Relaxed point defects in Hf2ZrN2 (R-3m)

Each is one defect in a periodic cell, named by the atoms that it adds and removes. Nearby atoms may have rearranged, and its site needn't be the most stable one. Unless it was free, the lattice is the bulk crystal's, which may come from another functional.

One interstitial Cu atom (CuHf26N26Zr13), relaxed in r2SCAN with the lattice free:
66
Lattice="-4.8666 -4.6829 7.8377 -6.4888 1.8732 -7.8377 1.6222 -6.556 -7.8377" pbc="T T T"
Hf -4.832 -4.731 -10.488
Hf -6.378 -1.833 -10.357
N -6.47 -5.647 -9.187
N -3.248 -5.649 -9.21
N -4.862 -2.855 -9.18
Zr -4.882 -6.594 -7.878
Zr -1.625 -6.58 -7.891
Zr -3.235 -3.772 -7.891
Zr -8.109 -6.605 -7.826
Zr -6.493 -3.778 -7.812
Zr -4.847 -0.955 -7.826
N -1.62 -4.712 -6.586
N -9.723 -7.506 -6.517
N -6.489 -7.532 -6.513
N -3.233 -7.535 -6.517
N -0.011 -7.532 -6.524
N -8.11 -4.717 -6.494
N -4.866 -4.695 -6.524
N -6.48 -1.9 -6.494
N -3.259 -1.903 -6.517
N -4.854 0.911 -6.513
Hf -3.351 -5.716 -5.347
Hf 0.116 -5.708 -5.347
Hf -1.625 -2.71 -5.347
Hf -8.091 -8.459 -5.211
Hf -4.874 -8.473 -5.211
Hf -1.621 -8.495 -5.216
Hf -6.496 -5.653 -5.2
Hf -9.698 -5.63 -5.216
Hf -8.109 -2.838 -5.189
Hf -4.896 -2.819 -5.216
Hf -6.478 -0.034 -5.2
Hf -3.25 -0.013 -5.211
Cu -1.62 -4.712 -3.933
Hf -6.486 -9.394 -2.678
Hf -3.242 -9.405 -2.666
Hf -8.099 -6.58 -2.666
Hf -4.897 -6.603 -2.651
Hf -9.721 -3.76 -2.656
Hf -6.504 -3.774 -2.656
Hf -8.1 -0.981 -2.656
Hf -4.873 -0.96 -2.666
Hf -1.619 -0.928 -2.651
Hf -1.615 -6.713 -2.519
Hf -3.356 -3.715 -2.519
N -4.86 -10.336 -1.373
N -6.484 -7.515 -1.373
N -8.106 -4.701 -1.353
N -9.723 -1.909 -1.353
N -6.496 -1.905 -1.353
N -3.258 -7.515 -1.342
N -4.872 -4.726 -1.349
N -1.62 -4.712 -1.281
N -3.228 -1.891 -1.342
N -0.007 -1.888 -1.349
Zr -4.865 -8.465 -0.054
Zr -6.486 -5.628 -0.04
Zr -3.241 -5.641 0.025
Zr -11.336 -2.849 -0.04
Zr -8.109 -2.838 -0.014
Zr -4.881 -2.828 0.012
Zr -1.614 -2.843 0.025
N -4.848 -6.591 1.314
N -6.494 -3.768 1.324
N -3.246 -3.77 1.344
Hf -4.864 -4.701 2.638
